Relaxed structures: Fm-3m Al(111) on R-3m RbDyS2(10-14)

16 cells of Al(111) on 3 of RbDyS2(10-14), with [2-1-1] along [3-2-1-1]; the film is strained by +0.7% and −1.9% in the plane and +0.7% along its normal. The learned potential PET-MAD placed the film on the substrate, for up to three pairs of terminations. DFT then relaxed up to 6 Å on each side of the interface, with the rest of the substrate held and the rest of the film rigid, and the same atoms of each slab alone.

The interface (Al96Dy21Rb21S42), relaxed in r2SCAN+rVV10:
180
Lattice="4.0413 8.926 0 -8.0826 8.926 0 0 0 46.08" pbc="T T F"
Rb -4.036 6.785 6.602
Rb 0.006 6.785 6.602
S -6.06 9.46 6.645
S -2.019 9.46 6.645
S 2.023 9.46 6.645
Rb -4.036 15.711 6.602
Dy -0.001 2.259 7.081
S -2.02 4.17 7.07
Dy -4.042 11.185 7.081
Dy 0 11.185 7.081
S -6.061 13.095 7.07
S -2.019 13.096 7.07
S 0 2.357 9.721
S -4.041 11.283 9.721
S 0 11.283 9.721
Dy -2.021 4.267 9.83
Rb -6.06 8.653 9.823
Rb -2.019 8.653 9.823
Rb 2.023 8.653 9.823
Dy -6.063 13.193 9.83
Dy -2.021 13.193 9.83
S -4.042 6.104 10.043
S 0 6.104 10.043
S -4.042 15.03 10.043
S -2.021 4.206 12.612
S -6.062 13.132 12.612
S -2.021 13.132 12.612
Rb 0 1.607 12.837
Dy -4.041 6.07 12.837
Dy 0 6.07 12.837
Rb -4.041 10.533 12.837
Rb 0 10.533 12.837
Dy -4.041 14.996 12.837
S -6.062 7.934 13.062
S -2.021 7.934 13.062
S 2.021 7.934 13.062
S -4.041 6.036 15.595
S 0 6.036 15.595
S -4.041 14.962 15.595
Rb -2.021 3.437 15.82
Dy -6.062 7.9 15.82
Dy -2.021 7.9 15.82
Dy 2.021 7.9 15.82
Rb -6.062 12.363 15.82
Rb -2.021 12.363 15.82
S 0 0.838 16.046
S -4.041 9.764 16.046
S 0 9.764 16.046
S -6.062 7.865 18.579
S -2.021 7.865 18.579
S 2.021 7.865 18.579
Dy 0 0.804 18.804
Rb -4.041 5.267 18.804
Rb 0 5.267 18.804
Dy -4.041 9.73 18.804
Dy 0 9.73 18.804
Rb -4.041 14.193 18.804
S -2.021 2.668 19.029
S -6.062 11.594 19.029
S -2.021 11.594 19.029
S 0.004 0.759 21.544
S -4.04 9.668 21.554
S 0.018 9.681 21.555
Dy -2.006 2.625 21.779
Rb -6.066 7.081 21.818
Rb -2.006 7.092 21.792
Rb 2.037 7.092 21.782
Dy -6.058 11.539 21.762
Dy -2.01 11.521 21.767
S -4.037 4.489 22.043
S 0.019 4.501 22.047
S -4.028 13.398 21.989
S -1.979 2.565 24.504
S -2.005 11.437 24.489
S -6.05 11.476 24.481
Rb -8.019 8.957 24.714
Dy -4.03 13.252 24.685
Dy 0.045 4.366 24.774
Rb -4.053 8.884 24.772
Rb 0.046 8.921 24.78
Dy 0.008 13.251 24.752
S -1.994 6.236 24.956
S 2.135 6.294 24.953
S -2.051 15.083 25.032
Al -1.909 6.176 27.319
Al 2.753 6.633 27.282
Al -2.557 14.642 27.397
Al 0.885 2.233 27.931
Al -1.642 3.336 27.885
Al -2.37 11.774 27.85
Al -4.87 12.903 27.933
Al 0.566 5.013 28.008
Al -6.942 8.367 28.034
Al -2.131 8.95 28.025
Al 2.622 9.438 28.002
Al -4.676 10.091 28.036
Al 0.125 10.619 28.011
Al -0.098 13.431 28.004
Al -4.371 7.292 28.068
Al 0.352 7.774 28.087
Al 2.283 5.27 30.242
Al -3.288 13.082 30.21
Al -3.555 15.805 30.241
Al 0.225 0.767 30.298
Al -0.026 3.558 30.263
Al -2.521 4.708 30.257
Al -5.074 5.797 30.291
Al -0.281 6.333 30.321
Al -2.772 7.455 30.31
Al 2.024 8.001 30.302
Al -5.32 8.59 30.331
Al -0.525 9.145 30.322
Al -3.052 10.287 30.307
Al 1.751 10.827 30.305
Al -5.582 11.399 30.291
Al -0.777 11.95 30.271
Al -0.68 2.091 32.619
Al 1.593 3.764 32.619
Al -0.933 4.88 32.619
Al -3.459 5.996 32.619
Al 1.34 6.554 32.619
Al -5.985 7.112 32.619
Al -1.186 7.67 32.619
Al 3.613 8.227 32.619
Al -3.711 8.785 32.619
Al 1.088 9.343 32.619
Al -6.237 9.901 32.619
Al -1.438 10.459 32.619
Al -3.964 11.575 32.619
Al 0.835 12.133 32.619
Al -1.691 13.248 32.619
Al -4.217 14.364 32.619
Al 0.919 2.277 34.932
Al -1.607 3.392 34.932
Al 0.667 5.066 34.932
Al -1.859 6.182 34.932
Al 2.94 6.74 34.932
Al -4.385 7.298 34.932
Al 0.414 7.856 34.932
Al -6.911 8.413 34.932
Al -2.112 8.971 34.932
Al 2.687 9.529 34.932
Al -4.638 10.087 34.932
Al 0.161 10.645 34.932
Al -2.364 11.761 34.932
Al -4.89 12.876 34.932
Al -0.091 13.434 34.932
Al -2.617 14.55 34.932
Al 0.252 0.802 37.238
Al 0 3.591 37.238
Al -2.526 4.707 37.238
Al 2.273 5.265 37.238
Al -5.052 5.823 37.238
Al -0.253 6.381 37.238
Al -2.779 7.496 37.238
Al 2.02 8.054 37.238
Al -5.305 8.612 37.238
Al -0.506 9.17 37.238
Al -3.031 10.286 37.238
Al 1.768 10.844 37.238
Al -5.557 11.402 37.238
Al -0.758 11.959 37.238
Al -3.284 13.075 37.238
Al -3.537 15.864 37.238
Al -0.67 2.11 39.565
Al 1.603 3.783 39.565
Al -0.923 4.899 39.565
Al -3.449 6.015 39.565
Al 1.35 6.573 39.565
Al -5.975 7.13 39.565
Al -1.175 7.688 39.565
Al 3.624 8.246 39.565
Al -3.701 8.804 39.565
Al 1.098 9.362 39.565
Al -6.227 9.92 39.565
Al -1.428 10.478 39.565
Al -3.954 11.594 39.565
Al 0.845 12.151 39.565
Al -1.681 13.267 39.565
Al -4.207 14.383 39.565

The strained slab of Fm-3m Al(111) alone (Al96), relaxed in r2SCAN+rVV10:
96
Lattice="4.0413 8.926 0 -8.0826 8.926 0 0 0 25.6" pbc="T T F"
Al 0.92 2.24 7.01
Al -1.606 3.356 7.01
Al 0.667 5.029 7.01
Al -1.859 6.145 7.01
Al 2.94 6.703 7.01
Al -4.385 7.261 7.01
Al 0.414 7.819 7.01
Al -6.91 8.377 7.01
Al -2.111 8.934 7.01
Al 2.688 9.492 7.01
Al -4.637 10.05 7.01
Al 0.162 10.608 7.01
Al -2.364 11.724 7.01
Al -4.89 12.839 7.01
Al -0.091 13.397 7.01
Al -2.616 14.513 7.01
Al 0.251 0.761 9.338
Al -0.001 3.551 9.338
Al -2.527 4.667 9.338
Al 2.272 5.224 9.338
Al -5.053 5.782 9.338
Al -0.254 6.34 9.338
Al -2.78 7.456 9.338
Al 2.02 8.014 9.338
Al -5.305 8.572 9.338
Al -0.506 9.13 9.338
Al -3.032 10.245 9.338
Al 1.767 10.803 9.338
Al -5.558 11.361 9.338
Al -0.759 11.919 9.338
Al -3.285 13.035 9.338
Al -3.537 15.824 9.338
Al -0.676 2.082 11.644
Al 1.598 3.756 11.644
Al -0.928 4.872 11.644
Al -3.454 5.987 11.644
Al 1.345 6.545 11.644
Al -5.98 7.103 11.644
Al -1.181 7.661 11.644
Al 3.618 8.219 11.644
Al -3.707 8.777 11.644
Al 1.092 9.335 11.644
Al -6.232 9.893 11.644
Al -1.433 10.45 11.644
Al -3.959 11.566 11.644
Al 0.84 12.124 11.644
Al -1.686 13.24 11.644
Al -4.212 14.356 11.644
Al 0.924 2.268 13.956
Al -1.602 3.384 13.956
Al 0.672 5.058 13.956
Al -1.854 6.173 13.956
Al 2.945 6.731 13.956
Al -4.38 7.289 13.956
Al 0.419 7.847 13.956
Al -6.906 8.405 13.956
Al -2.107 8.963 13.956
Al 2.692 9.521 13.956
Al -4.633 10.079 13.956
Al 0.166 10.636 13.956
Al -2.36 11.752 13.956
Al -4.885 12.868 13.956
Al -0.086 13.426 13.956
Al -2.612 14.541 13.956
Al 0.257 0.793 16.262
Al 0.004 3.583 16.262
Al -2.522 4.699 16.262
Al 2.277 5.256 16.262
Al -5.047 5.814 16.262
Al -0.248 6.372 16.262
Al -2.774 7.488 16.262
Al 2.025 8.046 16.262
Al -5.3 8.604 16.262
Al -0.501 9.162 16.262
Al -3.027 10.277 16.262
Al 1.772 10.835 16.262
Al -5.553 11.393 16.262
Al -0.753 11.951 16.262
Al -3.279 13.067 16.262
Al -3.532 15.856 16.262
Al -0.666 2.101 18.59
Al 1.608 3.775 18.59
Al -0.918 4.891 18.59
Al -3.444 6.006 18.59
Al 1.355 6.564 18.59
Al -5.97 7.122 18.59
Al -1.171 7.68 18.59
Al 3.628 8.238 18.59
Al -3.697 8.796 18.59
Al 1.103 9.354 18.59
Al -6.222 9.911 18.59
Al -1.423 10.469 18.59
Al -3.949 11.585 18.59
Al 0.85 12.143 18.59
Al -1.676 13.259 18.59
Al -4.202 14.374 18.59
